Relaxed structures: Pmc21 InGaN2(100) [wurtzite (11-20)] on P63mc InN(10-10)

2 cells of InGaN2(100) on 3 of InN(10-10), with [010] along [0001]; the film is strained by −2.1% and −2.5% in the plane and +2.1% along its normal. The learned potential PET-MAD placed the film on the substrate, for up to three pairs of terminations. DFT then relaxed up to 6 Å on each side of the interface, with the rest of the substrate held and the rest of the film rigid, and the same atoms of each slab alone.

The strained slab of Pmc21 InGaN2(100) [wurtzite (11-20)] alone (28 Ga, 28 In and 56 N atoms), relaxed in r2SCAN+rVV10:
112
Lattice="0 5.723 0 -10.6212 0 0 0 0 35.84" pbc="T T F"
N -6.851 0.037 6.822
N -1.54 0.036 6.822
N -9.506 3.596 6.821
N -4.196 3.596 6.821
In -7.436 3.747 6.88
In -2.125 3.747 6.88
In -10.091 5.608 6.881
In -4.78 5.609 6.881
Ga -7.35 0.869 8.495
Ga -2.04 0.869 8.495
N -9.27 0.992 8.479
N -3.959 0.992 8.479
N -6.615 2.642 8.479
N -1.304 2.642 8.479
Ga -10.006 2.765 8.494
Ga -4.695 2.765 8.495
N -6.842 0.029 10.224
N -1.531 0.029 10.224
N -9.497 3.606 10.223
N -4.186 3.606 10.223
In -7.348 3.67 10.203
In -2.037 3.67 10.203
In -10.003 5.689 10.204
In -4.692 5.689 10.204
Ga -7.361 0.888 11.909
Ga -2.051 0.888 11.909
N -9.28 0.978 11.909
N -3.969 0.978 11.909
Ga -10.017 2.748 11.908
N -6.624 2.658 11.909
Ga -4.706 2.748 11.908
N -1.314 2.658 11.909
N -6.852 0.03 13.613
N -1.541 0.03 13.613
N -9.506 3.608 13.614
N -4.195 3.608 13.614
In -7.356 3.674 13.614
In -2.046 3.674 13.614
In -10.013 5.686 13.614
In -4.702 5.686 13.614
Ga -7.361 0.888 15.319
Ga -2.051 0.888 15.319
N -9.28 0.978 15.319
N -3.969 0.978 15.319
Ga -10.017 2.748 15.319
N -6.624 2.658 15.319
Ga -4.706 2.748 15.319
N -1.314 2.658 15.319
N -6.852 0.03 17.023
N -1.541 0.03 17.023
N -9.506 3.608 17.024
N -4.195 3.608 17.024
In -7.356 3.674 17.024
In -2.046 3.674 17.024
In -10.013 5.686 17.024
In -4.702 5.686 17.024
Ga -7.361 0.888 18.729
Ga -2.051 0.888 18.729
N -9.28 0.978 18.729
N -3.969 0.978 18.729
Ga -10.017 2.748 18.729
N -6.624 2.658 18.729
Ga -4.706 2.748 18.729
N -1.314 2.658 18.729
N -6.852 0.03 20.434
N -1.541 0.03 20.434
N -9.506 3.608 20.434
N -4.195 3.608 20.434
In -7.356 3.674 20.434
In -2.046 3.674 20.434
In -10.013 5.686 20.434
In -4.702 5.686 20.434
Ga -7.361 0.888 22.139
Ga -2.051 0.888 22.139
N -9.28 0.978 22.139
N -3.969 0.978 22.139
Ga -10.017 2.748 22.139
N -6.624 2.658 22.139
Ga -4.706 2.748 22.139
N -1.314 2.658 22.139
N -6.852 0.03 23.844
N -1.541 0.03 23.844
N -9.506 3.608 23.844
N -4.195 3.608 23.844
In -7.356 3.674 23.844
In -2.046 3.674 23.844
In -10.013 5.686 23.844
In -4.702 5.686 23.844
Ga -7.372 0.905 25.514
Ga -2.061 0.905 25.514
Ga -10.026 2.732 25.514
Ga -4.716 2.732 25.514
N -9.293 0.956 25.567
N -3.983 0.956 25.567
N -6.637 2.679 25.567
N -1.326 2.679 25.567
N -6.826 0.047 27.21
N -1.515 0.047 27.21
N -9.479 3.59 27.211
N -4.168 3.59 27.211
In -7.334 3.714 27.317
In -2.023 3.714 27.317
In -9.992 5.645 27.317
In -4.681 5.645 27.317
Ga -7.452 1.108 28.691
Ga -2.142 1.108 28.691
Ga -10.107 2.526 28.69
Ga -4.796 2.526 28.69
N -9.245 0.927 29.03
N -3.934 0.927 29.03
N -6.587 2.706 29.03
N -1.276 2.706 29.03

The interface (28 Ga, 76 In and 104 N atoms), relaxed in r2SCAN+rVV10:
208
Lattice="0 5.723 0 -10.6212 0 0 0 0 60.48" pbc="T T F"
N -8.852 3.538 6.975
N -5.312 3.538 6.975
N -1.771 3.538 6.975
In -8.853 5.551 7.263
In -5.313 5.551 7.263
In -1.772 5.551 7.263
In -7.081 2.881 7.905
In -3.54 2.881 7.905
In 0 2.881 7.905
N -7.083 0.724 7.989
N -3.542 0.724 7.989
N -0.002 0.724 7.989
N -7.081 3.559 10.023
N -3.541 3.559 10.023
N -0.001 3.559 10.023
In -7.082 5.714 10.091
In -3.542 5.714 10.091
In -0.001 5.714 10.091
In -8.851 2.888 11.04
In -5.311 2.888 11.04
In -1.771 2.888 11.04
N -8.852 0.715 11.051
N -5.312 0.715 11.051
N -1.772 0.715 11.051
In -8.851 0.011 13.096
In -5.311 0.011 13.096
In -1.77 0.011 13.096
N -8.851 3.566 13.096
N -5.311 3.566 13.096
N -1.77 3.566 13.096
N -7.081 0.705 14.118
N -3.54 0.705 14.118
N 0 0.705 14.118
In -7.081 2.872 14.118
In -3.54 2.872 14.118
In 0 2.872 14.118
In -7.081 0.011 16.162
In -3.54 0.011 16.162
In 0 0.011 16.162
N -7.081 3.566 16.162
N -3.54 3.566 16.162
N 0 3.566 16.162
N -8.851 0.705 17.184
N -5.311 0.705 17.184
N -1.77 0.705 17.184
In -8.851 2.872 17.184
In -5.311 2.872 17.184
In -1.77 2.872 17.184
In -8.851 0.011 19.228
In -5.311 0.011 19.228
In -1.77 0.011 19.228
N -8.851 3.566 19.228
N -5.311 3.566 19.228
N -1.77 3.566 19.228
N -7.081 0.705 20.25
N -3.54 0.705 20.25
N 0 0.705 20.25
In -7.081 2.872 20.25
In -3.54 2.872 20.25
In 0 2.872 20.25
In -7.081 0.011 22.294
In -3.54 0.011 22.294
In 0 0.011 22.294
N -7.081 3.566 22.294
N -3.54 3.566 22.294
N 0 3.566 22.294
N -8.851 0.705 23.316
N -5.311 0.705 23.316
N -1.77 0.705 23.316
In -8.851 2.872 23.316
In -5.311 2.872 23.316
In -1.77 2.872 23.316
In -5.316 0.036 25.343
N -5.301 3.597 25.331
In -8.963 0.023 25.396
In -1.661 0.016 25.388
N -8.947 3.576 25.36
N -1.662 3.568 25.367
N -7.141 0.742 26.235
N -3.484 0.729 26.235
In -7.121 2.887 26.227
In -3.489 2.876 26.229
In -10.606 2.852 26.556
N -0.013 0.665 26.692
N -7.136 3.689 28.216
N -3.441 3.653 28.239
In -7.107 0.103 28.288
In -3.526 0.072 28.273
N -10.595 3.508 28.693
N -5.311 0.956 28.858
In -5.295 2.966 28.947
In -0.031 5.707 28.99
In -1.911 2.767 29.425
In -8.654 2.884 29.481
N -8.638 0.754 29.609
N -2.042 0.64 29.712
N -7.702 3.767 31.289
Ga -2.915 5.512 31.302
Ga -8.464 5.589 31.348
N -2.23 3.673 31.356
N -4.805 5.273 31.356
N -10.341 5.385 31.395
Ga -5.823 3.781 31.623
Ga -0.451 3.8 31.859
In -5.661 0.655 32.949
N -7.821 0.633 33.048
In -3.119 2.712 33.013
N -2.554 0.649 33.078
In -0.423 0.738 33.07
In -8.296 2.711 33.056
N -5.258 2.738 33.132
N -10.425 2.739 33.243
N -2.345 3.719 34.743
N -7.638 3.741 34.78
Ga -5.726 3.653 34.826
N -10.294 5.42 34.773
N -4.998 5.421 34.757
Ga -8.371 5.51 34.761
Ga -3.079 5.5 34.764
Ga -0.424 3.661 34.859
N -7.857 0.633 36.481
N -2.547 0.633 36.481
In -5.708 0.7 36.482
In -0.397 0.7 36.482
In -8.364 2.711 36.481
In -3.054 2.711 36.481
N -10.514 2.779 36.481
N -5.203 2.779 36.481
Ga -5.713 3.637 38.186
Ga -0.402 3.637 38.186
N -7.631 3.726 38.187
N -2.321 3.726 38.187
N -10.286 5.407 38.187
N -4.976 5.407 38.187
Ga -8.368 5.497 38.186
Ga -3.058 5.497 38.186
N -7.857 0.633 39.891
N -2.547 0.633 39.891
In -5.708 0.7 39.892
In -0.397 0.7 39.892
In -8.364 2.711 39.892
In -3.054 2.711 39.892
N -10.514 2.779 39.891
N -5.203 2.779 39.891
Ga -5.713 3.637 41.596
Ga -0.402 3.637 41.596
N -7.631 3.726 41.597
N -2.321 3.726 41.597
N -10.286 5.407 41.597
N -4.976 5.407 41.597
Ga -8.368 5.497 41.596
Ga -3.058 5.497 41.596
N -7.857 0.633 43.301
N -2.547 0.633 43.301
In -5.708 0.7 43.302
In -0.397 0.7 43.302
In -8.364 2.711 43.302
In -3.054 2.711 43.302
N -10.514 2.779 43.301
N -5.203 2.779 43.301
Ga -5.713 3.637 45.006
Ga -0.402 3.637 45.006
N -7.631 3.726 45.007
N -2.321 3.726 45.007
N -10.286 5.407 45.007
N -4.976 5.407 45.007
Ga -8.368 5.497 45.006
Ga -3.058 5.497 45.006
N -7.857 0.633 46.712
N -2.547 0.633 46.712
In -5.708 0.7 46.712
In -0.397 0.7 46.712
In -8.364 2.711 46.712
In -3.054 2.711 46.712
N -10.514 2.779 46.711
N -5.203 2.779 46.711
Ga -5.713 3.637 48.417
Ga -0.402 3.637 48.417
N -7.631 3.726 48.417
N -2.321 3.726 48.417
N -10.286 5.407 48.417
N -4.976 5.407 48.417
Ga -8.368 5.497 48.416
Ga -3.058 5.497 48.416
N -7.852 0.63 50.109
N -2.542 0.63 50.109
In -5.701 0.699 50.117
In -0.391 0.699 50.117
In -8.358 2.709 50.115
In -3.048 2.709 50.115
N -10.509 2.78 50.108
N -5.198 2.78 50.108
Ga -5.703 3.621 51.832
Ga -0.392 3.621 51.832
N -7.623 3.734 51.84
N -2.313 3.734 51.84
N -10.278 5.395 51.842
N -4.968 5.395 51.842
Ga -8.358 5.509 51.834
Ga -3.047 5.509 51.834
In -5.798 0.793 53.423
In -0.487 0.793 53.423
In -8.454 2.607 53.417
In -3.143 2.607 53.417
N -7.856 0.603 53.515
N -2.546 0.603 53.515
N -10.511 2.798 53.51
N -5.201 2.798 53.51

The strained slab of Pmc21 InGaN2(100) [wurtzite (11-20)] alone (28 Ga, 28 In and 56 N atoms), relaxed in r2SCAN+rVV10:
112
Lattice="0 5.723 0 -10.6212 0 0 0 0 35.84" pbc="T T F"
N -7.605 3.692 6.81
N -2.294 3.692 6.81
N -10.26 5.468 6.81
N -4.95 5.468 6.81
Ga -5.815 3.872 7.15
Ga -0.504 3.872 7.15
Ga -8.47 5.288 7.15
Ga -3.159 5.288 7.15
In -5.689 0.754 8.522
In -0.379 0.754 8.522
In -8.345 2.684 8.522
In -3.034 2.684 8.522
N -7.83 0.629 8.632
N -2.519 0.629 8.632
N -10.485 2.809 8.632
N -5.175 2.809 8.632
N -7.645 3.718 10.275
Ga -5.724 3.67 10.323
N -2.335 3.718 10.275
Ga -0.413 3.67 10.323
N -10.3 5.443 10.275
N -4.99 5.443 10.275
Ga -8.379 5.492 10.324
Ga -3.068 5.492 10.324
N -7.855 0.647 11.996
N -2.545 0.647 11.996
In -5.705 0.713 11.997
In -0.395 0.713 11.997
In -8.362 2.725 11.996
In -3.051 2.725 11.996
N -10.512 2.792 11.996
N -5.201 2.792 11.996
N -7.629 3.74 13.701
Ga -5.711 3.65 13.701
N -2.319 3.74 13.701
Ga -0.4 3.65 13.701
N -10.284 5.42 13.701
N -4.973 5.42 13.701
Ga -8.366 5.511 13.701
Ga -3.056 5.511 13.701
N -7.855 0.647 15.406
N -2.545 0.647 15.406
In -5.705 0.713 15.407
In -0.395 0.713 15.407
In -8.362 2.725 15.406
In -3.051 2.725 15.406
N -10.512 2.792 15.406
N -5.201 2.792 15.406
N -7.629 3.74 17.111
Ga -5.711 3.65 17.111
N -2.319 3.74 17.111
Ga -0.4 3.65 17.111
N -10.284 5.42 17.111
N -4.973 5.42 17.111
Ga -8.366 5.511 17.111
Ga -3.056 5.511 17.111
N -7.855 0.647 18.816
N -2.545 0.647 18.816
In -5.705 0.713 18.817
In -0.395 0.713 18.817
In -8.362 2.725 18.816
In -3.051 2.725 18.816
N -10.512 2.792 18.816
N -5.201 2.792 18.816
N -7.629 3.74 20.522
Ga -5.711 3.65 20.521
N -2.319 3.74 20.522
Ga -0.4 3.65 20.521
N -10.284 5.42 20.522
N -4.973 5.42 20.522
Ga -8.366 5.511 20.521
Ga -3.056 5.511 20.521
N -7.855 0.647 22.226
N -2.545 0.647 22.226
In -5.705 0.713 22.227
In -0.395 0.713 22.227
In -8.362 2.725 22.227
In -3.051 2.725 22.227
N -10.512 2.792 22.226
N -5.201 2.792 22.226
N -7.629 3.74 23.932
Ga -5.711 3.65 23.931
N -2.319 3.74 23.932
Ga -0.4 3.65 23.931
N -10.284 5.42 23.931
N -4.973 5.42 23.931
Ga -8.366 5.511 23.931
Ga -3.056 5.511 23.931
N -7.85 0.643 25.623
N -2.539 0.643 25.623
In -5.699 0.712 25.632
In -0.389 0.712 25.632
In -8.356 2.723 25.629
In -3.045 2.723 25.629
N -10.507 2.793 25.623
N -5.196 2.793 25.623
Ga -5.701 3.635 27.347
Ga -0.39 3.635 27.347
Ga -8.356 5.522 27.348
Ga -3.045 5.522 27.348
N -7.621 3.748 27.355
N -2.311 3.748 27.355
N -10.276 5.408 27.357
N -4.965 5.408 27.357
In -5.796 0.807 28.937
In -0.485 0.807 28.937
In -8.452 2.621 28.932
In -3.141 2.621 28.932
N -7.854 0.616 29.03
N -2.544 0.616 29.03
N -10.509 2.811 29.025
N -5.199 2.811 29.025
